Relaxed crystal structures

KRuWO6 (Ima2), relaxed in r2SCAN+U:
{"group": "Ima2", "cell": {"a": 7.131, "b": 10.016, "c": 7.474}, "sites": [["K", "4b", 0.25, 0.6542, 0.33], ["Ru", "4a", 0, 0, 0.2282], ["W", "4b", 0.25, 0.2606, 0.0094], ["O", "4b", 0.25, 0.934, 0.2222], ["O", "4b", 0.25, 0.3234, 0.2324], ["O", "8c", 0.0605, 0.1306, 0.0434], ["O", "8c", 0.0628, 0.1285, 0.4096]]}

Li2WTcO6 (Pc), relaxed in r2SCAN+U:
{"group": "Pc", "cell": {"a": 5.377, "b": 5.065, "c": 7.486, "beta": 94.59}, "sites": [["Li", "2a", 0.4, 0.0084, 0.3], ["Li", "2a", 0.9337, 0.4952, 0.7966], ["Tc", "2a", 0.9892, 0.0006, 0.0075], ["W", "2a", 0.4929, 0.49, 0.5306], ["O", "2a", 0.6755, 0.7988, 0.9404], ["O", "2a", 0.7991, 0.3232, 0.0638], ["O", "2a", 0.004, 0.8828, 0.2578], ["O", "2a", 0.1957, 0.3165, 0.4424], ["O", "2a", 0.3144, 0.8041, 0.5641], ["O", "2a", 0.5009, 0.3689, 0.7591]]}

Na2WTcO6 (P2/c), relaxed in r2SCAN+U:
{"group": "P2/c", "cell": {"a": 5.421, "b": 5.421, "c": 7.701, "beta": 90.25}, "sites": [["Na", "2e", 0, 0.4959, 0.25], ["Na", "2f", 0.5, 0.0054, 0.25], ["W", "2a", 0, 0, 0], ["Tc", "2b", 0.5, 0.5, 0], ["O", "2e", 0, 0.0467, 0.25], ["O", "2f", 0.5, 0.4584, 0.25], ["O", "4g", 0.2069, 0.2799, 0.9778], ["O", "4g", 0.2808, 0.2062, 0.5208]]}

Pb3W2Tc2O13 (P1), relaxed in r2SCAN+U:
{"group": "P1", "cell": {"a": 7.348, "b": 7.367, "c": 7.367, "alpha": 61.19, "beta": 60.3, "gamma": 60.29}, "sites": [["Pb", "1a", 0, 0, 0], ["Pb", "1a", 0.0086, 0.5098, 0.4841], ["Pb", "1a", 0.5003, 0.5144, 0.9688], ["W", "1a", 0.4956, 0.027, 0.9645], ["W", "1a", 0.5122, 0.5117, 0.4494], ["Tc", "1a", 0.0025, 0.9939, 0.4821], ["Tc", "1a", 0.4939, 0.9984, 0.4839], ["O", "1a", 0.1444, 0.6394, 0.1222], ["O", "1a", 0.1848, 0.0586, 0.5468], ["O", "1a", 0.1966, 0.045, 0.1631], ["O", "1a", 0.198, 0.6739, 0.5305], ["O", "1a", 0.4302, 0.9267, 0.8063], ["O", "1a", 0.4335, 0.3128, 0.7945], ["O", "1a", 0.4349, 0.3156, 0.417], ["O", "1a", 0.5558, 0.0578, 0.1655], ["O", "1a", 0.5595, 0.6764, 0.5461], ["O", "1a", 0.5686, 0.6817, 0.163], ["O", "1a", 0.7958, 0.9439, 0.7955], ["O", "1a", 0.7974, 0.3071, 0.4286], ["O", "1a", 0.8239, 0.9176, 0.4054]]}

Pb3W2Tc2O13 (Cm), relaxed in r2SCAN+U:
{"group": "Cm", "cell": {"a": 12.828, "b": 7.385, "c": 7.414, "beta": 125.49}, "sites": [["Pb", "4b", 0.492, 0.2499, 0.497], ["Pb", "2a", 0.72, 0, 0.4302], ["W", "2a", 0.2418, 0, -0.0083], ["W", "2a", 0.2327, 0, 0.4813], ["Tc", "4b", -0.0165, 0.247, -0.0308], ["O", "2a", 0.3, 0, 0.2896], ["O", "2a", 0.1727, 0, 0.6569], ["O", "2a", 0.9301, 0, 0.9121], ["O", "2a", 0.5532, 0, 0.0543], ["O", "4b", 0.1125, 0.1833, 0.8996], ["O", "4b", 0.1167, 0.1853, 0.2942], ["O", "4b", 0.8554, 0.3211, 0.0282], ["O", "4b", 0.8582, 0.3184, 0.6504], ["O", "2a", 0.5952, 0, 0.5482]]}

Ca2CrWO6 (P21/c), relaxed in r2SCAN+U:
{"group": "P2_1/n", "cell": {"a": 5.394, "b": 5.559, "c": 7.574, "beta": 90.14}, "sites": [["Ca", "4e", 0.9841, 0.0489, 0.2495], ["Cr", "2c", 0, 0.5, 0], ["W", "2b", 0.5, 0, 0], ["O", "4e", 0.0852, 0.4784, 0.2551], ["O", "4e", 0.7063, 0.2938, 0.0449], ["O", "4e", 0.7032, 0.292, 0.4565]]}

Pb3W2Tc2O13 (Fmm2), relaxed in r2SCAN+U:
{"group": "Fmm2", "cell": {"a": 33.648, "b": 5.5, "c": 5.52}, "sites": [["Pb", "4a", 0, 0, 0.545], ["Pb", "8d", 0.1214, 0, 0.5461], ["Tc", "8d", 0.0613, 0, 0.0161], ["W", "8d", 0.1891, 0, 0.0212], ["O", "4a", 0, 0, 0.0024], ["O", "8d", 0.1215, 0, 0.0032], ["O", "8d", 0.2391, 0, 0.0179], ["O", "16e", 0.0608, 0.2533, 0.2609], ["O", "16e", 0.1802, 0.2508, 0.2645]]}

Pb3W2Tc2O13 (P1), relaxed in r2SCAN+U:
{"group": "P1", "cell": {"a": 7.3, "b": 7.435, "c": 7.871, "alpha": 57.93, "beta": 92.03, "gamma": 61.73}, "sites": [["Pb", "1a", 0, 0, 0], ["Pb", "1a", 0.525, -0.0478, 0.4838], ["Pb", "1a", 0.0709, 0.4595, 0.5349], ["Tc", "1a", 0.0365, 0.4441, -0.0081], ["Tc", "1a", 0.5328, 0.4362, -0.0162], ["W", "1a", 1.0124, -0.0031, 0.5182], ["W", "1a", 0.5462, -0.0798, -0.0044], ["O", "1a", 0.7852, 0.4369, 0.8883], ["O", "1a", 0.3062, 0.4063, 0.0941], ["O", "1a", 0.5746, 0.8006, 0.2678], ["O", "1a", 0.4192, 0.1331, 0.6727], ["O", "1a", 0.9517, 0.1665, 0.6295], ["O", "1a", 0.8427, 0.7047, 0.0383], ["O", "1a", 0.4681, 0.7088, 0.0094], ["O", "1a", 0.1082, 0.1654, 0.303], ["O", "1a", 0.7614, 0.1468, 0.2948], ["O", "1a", 0.2013, 0.212, 0.9089], ["O", "1a", 0.6166, 0.1658, 0.947], ["O", "1a", 0.9503, 0.7513, 0.6909], ["O", "1a", 0.3163, 0.7206, 0.6689]]}

Pb3W2Tc2O13 (P1), relaxed in r2SCAN:
{"group": "P1", "cell": {"a": 7.338, "b": 7.364, "c": 7.365, "alpha": 61.31, "beta": 60.36, "gamma": 60.36}, "sites": [["Pb", "1a", 0, 0, 0], ["Pb", "1a", 0.0091, 0.5094, 0.484], ["Pb", "1a", 0.5004, 0.516, 0.9686], ["W", "1a", 0.4939, 0.0297, 0.9656], ["W", "1a", 0.5114, 0.5136, 0.4493], ["Tc", "1a", 0.0006, 0.9948, 0.4832], ["Tc", "1a", 0.4937, 0.9989, 0.4855], ["O", "1a", 0.1444, 0.6398, 0.1224], ["O", "1a", 0.1842, 0.0589, 0.5478], ["O", "1a", 0.1958, 0.0457, 0.1648], ["O", "1a", 0.1976, 0.6753, 0.5307], ["O", "1a", 0.4282, 0.9282, 0.808], ["O", "1a", 0.4317, 0.3144, 0.7969], ["O", "1a", 0.4332, 0.3163, 0.4194], ["O", "1a", 0.5544, 0.0584, 0.1674], ["O", "1a", 0.559, 0.6773, 0.5471], ["O", "1a", 0.5689, 0.6818, 0.164], ["O", "1a", 0.7943, 0.9459, 0.7968], ["O", "1a", 0.7959, 0.3076, 0.4304], ["O", "1a", 0.8223, 0.9181, 0.4078]]}
